Relaxed point defects in Zr10Si3Sb3 (P-62m)

Each is one defect in a periodic cell, named by the atoms that it adds and removes. Nearby atoms may have rearranged, and its site needn't be the most stable one. Unless it was free, the lattice is the bulk crystal's, which may come from another functional.

One interstitial O atom (OSb3Si3Zr10), relaxed in r2SCAN with the lattice free:
17
Lattice="0 0 -5.6556 -4.0969 -7.096 0 -4.0969 7.096 0" pbc="T T T"
Zr -4.147 -2.455 -4.375
Zr -4.147 2.275 -4.375
Sb -4.952 -0.09 -2.937
Zr -1.988 -0.09 -2.855
Zr -7.274 1.588 -2.855
Sb -1.696 2.761 -2.937
Sb -5.792 4.155 -2.937
Zr -3.178 5.328 -2.855
O -4.147 7.006 -1.474
Zr -4.147 -2.455 -1.438
Zr -4.147 2.275 -1.438
Zr -6.263 -0.09 -0.103
Zr -1.04 1.625 -0.103
Zr -5.137 5.291 -0.103
Si -3.259 -0.09 -0.041
Si -6.639 2.689 -0.041
Si -2.542 4.227 -0.041

One interstitial C atom (CSb12Si12Zr40), relaxed in r2SCAN with the lattice free:
65
Lattice="-8.242 0 -5.6738 16.481 0 0.0044 0 -14.2803 0" pbc="T T T"
Si 0.888 -7.163 -5.662
Zr -6.136 -0.023 -5.664
Si 5.714 -9.948 -5.65
Si 5.714 -4.379 -5.65
Zr -4.124 -11.942 -4.329
Zr 4.104 -11.941 -4.312
Zr -0.015 -9.562 -4.325
Zr 8.225 -9.55 -4.323
Zr -0.015 -4.765 -4.325
Zr 8.225 -4.776 -4.323
Zr -4.124 -2.385 -4.329
Zr 4.104 -2.386 -4.312
Zr 9.246 -12.559 -2.855
Sb 2.487 -9.97 -2.875
Sb 10.705 -10.014 -2.883
Sb -0.841 -7.163 -2.883
Sb 7.378 -7.163 -2.872
Sb 2.487 -4.356 -2.875
Sb 10.705 -4.313 -2.883
Zr 9.246 -1.768 -2.855
Zr -2.031 -0.023 -2.854
Zr 6.168 -0.023 -2.866
Zr 1.002 -12.52 -2.847
Sb -1.655 -11.461 -2.846
Sb 6.607 -11.488 -2.837
Zr 5.139 -8.934 -2.841
Zr -3.163 -8.841 -2.774
Zr 2.084 -7.163 -2.844
Zr 10.402 -7.163 -2.776
Zr -3.163 -5.486 -2.774
Zr 5.139 -5.393 -2.841
Sb -1.655 -2.866 -2.846
Sb 6.607 -2.839 -2.837
Zr 1.002 -1.807 -2.847
Sb 3.219 -0.023 -2.833
Sb 11.501 -0.023 -2.823
Zr 4.105 -11.916 -1.384
Zr 12.347 -11.9 -1.375
Zr -0.024 -9.533 -1.385
Zr 8.243 -9.529 -1.382
C 12.347 -7.163 -1.416
Zr -0.024 -4.794 -1.385
Zr 8.243 -4.797 -1.382
Zr 4.105 -2.411 -1.384
Zr 12.347 -2.427 -1.375
Zr 11.365 -8.862 -0.069
Zr 14.315 -7.163 -0.06
Zr 11.365 -5.464 -0.069
Zr 7.178 -12.472 -0.005
Zr 15.42 -12.49 -0.012
Si 1.568 -11.563 -0.028
Si 9.818 -11.549 -0.016
Si 5.686 -9.896 -0.004
Zr 3.053 -8.99 -0.02
Si 0.941 -7.163 -0.008
Zr 6.194 -7.163 -0.016
Zr 3.053 -5.337 -0.02
Si 5.686 -4.43 -0.004
Si 1.568 -2.764 -0.028
Si 9.818 -2.777 -0.016
Zr 7.178 -1.855 -0.005
Zr 15.42 -1.837 -0.012
Si 5.078 -0.023 -0.022
Zr 10.33 -0.023 -0.009
Si 13.302 -0.023 -0.025

One interstitial F atom (FSb12Si12Zr40), relaxed in r2SCAN with the lattice free:
65
Lattice="-8.2515 0 5.6782 -16.5021 0 0.0012 0 -14.2852 0" pbc="T T T"
Zr -12.395 -11.904 1.346
Zr -4.111 -11.913 1.346
Zr -16.494 -9.537 1.344
Zr -8.249 -9.523 1.345
Zr -8.249 -4.762 1.345
Zr -16.494 -4.747 1.344
Zr -12.395 -2.38 1.346
Zr -4.111 -2.372 1.346
F -16.493 0 1.54
Zr -7.235 -12.521 2.821
Sb -9.885 -11.46 2.801
Sb -18.135 -11.448 2.828
Sb -14 -9.954 2.818
Sb -5.751 -9.965 2.812
Zr -19.608 -8.897 2.818
Zr -11.356 -8.904 2.814
Sb -17.363 -7.142 2.807
Zr -14.417 -7.142 2.813
Sb -9.119 -7.142 2.808
Zr -6.168 -7.142 2.826
Zr -19.608 -5.388 2.818
Zr -11.356 -5.381 2.814
Sb -14 -4.331 2.818
Sb -5.751 -4.32 2.812
Sb -18.135 -2.836 2.828
Sb -9.885 -2.824 2.801
Zr -7.235 -1.764 2.821
Sb -13.22 0 2.833
Zr -10.279 0 2.816
Sb -4.996 0 2.81
Zr -15.473 -12.51 2.893
Zr -15.473 -1.775 2.893
Zr -18.547 0 2.886
Zr -20.626 -11.911 4.288
Zr -12.374 -11.892 4.288
Zr -16.494 -9.52 4.287
Zr -8.256 -9.522 4.284
Zr -16.494 -4.764 4.287
Zr -8.256 -4.762 4.284
Zr -20.626 -2.374 4.288
Zr -12.374 -2.392 4.288
Zr -17.554 -12.459 5.649
Zr -9.325 -12.422 5.612
Si -23.168 -11.536 5.631
Zr -18.513 -7.142 5.643
Si -23.168 -2.748 5.631
Zr -9.325 -1.862 5.612
Zr -17.554 -1.825 5.649
Zr -22.608 0 5.625
Zr -14.392 0 5.648
Si -11.422 0 5.63
Si -14.916 -11.543 5.658
Si -19.046 -9.88 5.658
Si -10.795 -9.873 5.652
Zr -21.682 -8.967 5.654
Zr -13.428 -8.966 5.658
Si -23.79 -7.142 5.658
Si -15.534 -7.142 5.659
Zr -10.258 -7.142 5.653
Zr -21.682 -5.318 5.654
Zr -13.428 -5.318 5.658
Si -19.046 -4.404 5.658
Si -10.795 -4.412 5.652
Si -14.916 -2.741 5.658
Si -19.661 0 5.651

One interstitial B atom (BSb12Si12Zr40), relaxed in r2SCAN with the lattice free:
65
Lattice="-8.2501 0 -5.6822 16.4954 0 0.007 0 -14.2931 0" pbc="T T T"
Si -3.221 -14.281 -5.676
Si -6.672 -11.544 -5.677
Si 1.603 -11.498 -5.666
Zr 6.247 -7.134 -5.659
Si 1.603 -2.771 -5.666
Si -6.672 -2.725 -5.677
Zr -4.128 -11.884 -4.323
Zr 4.119 -11.889 -4.319
Zr -0.004 -9.5 -4.31
Zr 8.252 -9.498 -4.319
Zr -0.004 -4.769 -4.31
Zr 8.252 -4.771 -4.319
Zr -4.128 -2.385 -4.323
Zr 4.119 -2.38 -4.319
Sb 3.261 -14.281 -2.86
Sb 11.534 -14.281 -2.858
Sb -1.625 -11.469 -2.866
Sb 6.606 -11.435 -2.859
Zr 5.143 -8.887 -2.852
Zr 2.061 -7.134 -2.858
Zr 5.143 -5.381 -2.852
Sb -1.625 -2.8 -2.866
Sb 6.606 -2.834 -2.859
Zr -2.027 -14.281 -2.831
Zr 6.261 -14.281 -2.81
Zr 9.238 -12.566 -2.8
Zr 1.028 -12.503 -2.824
Sb 10.735 -9.967 -2.837
Sb 2.5 -9.95 -2.836
Zr -3.105 -8.915 -2.841
Sb -0.887 -7.134 -2.831
Sb 7.389 -7.134 -2.818
Zr 10.337 -7.134 -2.846
Zr -3.105 -5.354 -2.841
Sb 2.5 -4.319 -2.836
Sb 10.735 -4.302 -2.837
Zr 1.028 -1.765 -2.824
Zr 9.238 -1.703 -2.8
B 8.245 -14.281 -1.41
Zr 4.131 -11.907 -1.375
Zr 12.363 -11.904 -1.372
Zr -0.003 -9.521 -1.377
Zr 8.248 -9.533 -1.369
Zr -0.003 -4.748 -1.377
Zr 8.248 -4.736 -1.369
Zr 4.131 -2.362 -1.375
Zr 12.363 -2.365 -1.372
Zr 2.082 -14.281 -0.009
Zr 10.265 -14.281 -0.025
Si 13.329 -14.281 0.005
Zr 7.238 -12.535 -0.033
Zr 15.437 -12.446 -0.008
Si 5.711 -9.885 -0.007
Si 13.953 -9.874 -0.009
Zr 3.07 -8.966 -0.001
Zr 11.322 -8.947 0
Si 0.972 -7.134 -0.013
Zr 6.227 -7.134 0.003
Si 9.203 -7.134 -0.014
Zr 3.07 -5.303 -0.001
Zr 11.322 -5.322 0
Si 5.711 -4.384 -0.007
Si 13.953 -4.395 -0.009
Zr 15.437 -1.823 -0.008
Zr 7.238 -1.734 -0.033

One interstitial N atom (NSb12Si12Zr40), relaxed in r2SCAN with the lattice free:
65
Lattice="-8.2351 0 5.6664 -16.4708 0 -0.001 0 -14.2704 0" pbc="T T T"
Si -2.515 -9.923 0.016
Si -7.334 -7.143 0.007
Si -2.515 -4.362 0.016
Zr -12.346 -11.913 1.333
Zr -4.124 -11.913 1.346
Zr -16.477 -9.526 1.336
Zr -8.239 -9.537 1.337
Zr -16.477 -4.759 1.336
Zr -8.239 -4.748 1.337
Zr -12.346 -2.372 1.333
Zr -4.124 -2.373 1.346
Zr -15.458 -12.54 2.801
Zr -7.229 -12.496 2.811
Sb -18.094 -11.462 2.822
Sb -9.883 -11.431 2.814
Sb -14 -9.994 2.769
Sb -5.74 -9.948 2.784
Zr -19.561 -8.907 2.809
Sb -17.315 -7.143 2.784
Sb -9.065 -7.143 2.773
Zr -6.142 -7.143 2.812
Zr -19.561 -5.379 2.809
Sb -14 -4.291 2.769
Sb -5.74 -4.337 2.784
Sb -9.883 -2.855 2.814
Sb -18.094 -2.824 2.822
Zr -7.229 -1.79 2.811
Zr -15.458 -1.745 2.801
Zr -18.527 -0.008 2.791
Sb -13.197 -0.008 2.829
Zr -10.247 -0.008 2.806
Sb -5.008 -0.008 2.821
Zr -11.393 -8.808 2.894
Zr -14.288 -7.143 2.892
Zr -11.393 -5.478 2.894
N -12.357 -7.143 4.245
Zr -20.595 -11.891 4.273
Zr -12.357 -11.874 4.279
Zr -16.456 -9.505 4.275
Zr -8.25 -9.508 4.274
Zr -16.456 -4.78 4.275
Zr -8.25 -4.777 4.274
Zr -20.595 -2.394 4.273
Zr -12.357 -2.411 4.279
Zr -9.287 -12.465 5.641
Si -23.13 -11.538 5.626
Si -14.882 -11.522 5.639
Zr -21.646 -8.964 5.639
Zr -13.332 -8.83 5.58
Zr -18.503 -7.143 5.638
Zr -10.405 -7.143 5.59
Zr -13.332 -5.456 5.58
Zr -21.646 -5.322 5.639
Si -14.882 -2.764 5.639
Si -23.13 -2.748 5.626
Zr -9.287 -1.82 5.641
Si -19.623 -0.008 5.634
Zr -14.377 -0.008 5.64
Si -11.405 -0.008 5.629
Zr -17.521 -12.447 5.653
Si -19.014 -9.874 5.651
Si -23.761 -7.143 5.651
Si -19.014 -4.412 5.651
Zr -17.521 -1.838 5.653
Zr -22.596 -0.008 5.663

One interstitial H atom (HSb12Si12Zr40), relaxed in r2SCAN with the lattice free:
65
Lattice="-8.2457 0 -5.6804 16.4941 0 -0.004 0 -14.289 0" pbc="T T T"
Zr -4.115 -11.888 -4.356
Zr 4.137 -11.892 -4.359
Zr 0.01 -9.507 -4.356
Zr 8.261 -9.511 -4.361
Zr 0.01 -4.75 -4.356
Zr 8.261 -4.746 -4.361
Zr -4.115 -2.369 -4.356
Zr 4.137 -2.365 -4.359
Zr -2.017 -14.273 -2.884
Sb 3.284 -14.273 -2.888
Zr 6.294 -14.273 -2.873
H 8.262 -14.273 -2.884
Sb 11.533 -14.273 -2.889
Zr 9.248 -12.569 -2.895
Zr 1.035 -12.509 -2.885
Sb -1.618 -11.448 -2.882
Sb 6.629 -11.445 -2.885
Sb 2.506 -9.951 -2.884
Sb 10.749 -9.954 -2.886
Zr -3.097 -8.897 -2.886
Zr 5.155 -8.891 -2.887
Sb -0.865 -7.128 -2.885
Zr 2.087 -7.128 -2.884
Sb 7.397 -7.128 -2.887
Zr 10.349 -7.128 -2.886
Zr -3.097 -5.36 -2.886
Zr 5.155 -5.366 -2.887
Sb 2.506 -4.306 -2.884
Sb 10.749 -4.303 -2.886
Sb -1.618 -2.809 -2.882
Sb 6.629 -2.812 -2.885
Zr 1.035 -1.748 -2.885
Zr 9.248 -1.688 -2.895
Zr 4.137 -11.893 -1.412
Zr 12.379 -11.89 -1.414
Zr 0.01 -9.506 -1.412
Zr 8.26 -9.51 -1.412
Zr 0.01 -4.751 -1.412
Zr 8.26 -4.747 -1.412
Zr 4.137 -2.364 -1.412
Zr 12.379 -2.367 -1.414
Zr 2.132 -14.273 -0.072
Zr 15.445 -12.431 -0.072
Zr 15.445 -1.826 -0.072
Si 5.104 -14.273 -0.044
Zr 10.377 -14.273 -0.022
Si 13.351 -14.273 -0.045
Zr 7.197 -12.429 -0.017
Si 1.593 -11.535 -0.045
Si 9.839 -11.535 -0.045
Si 5.712 -9.864 -0.045
Si 13.959 -9.864 -0.047
Zr 3.078 -8.952 -0.043
Zr 11.325 -8.953 -0.045
Si 0.973 -7.128 -0.038
Zr 6.245 -7.128 -0.048
Si 9.22 -7.128 -0.05
Zr 14.492 -7.128 -0.046
Zr 3.078 -5.305 -0.043
Zr 11.325 -5.304 -0.045
Si 5.712 -4.393 -0.045
Si 13.959 -4.393 -0.047
Si 1.593 -2.722 -0.045
Si 9.839 -2.722 -0.045
Zr 7.197 -1.828 -0.017
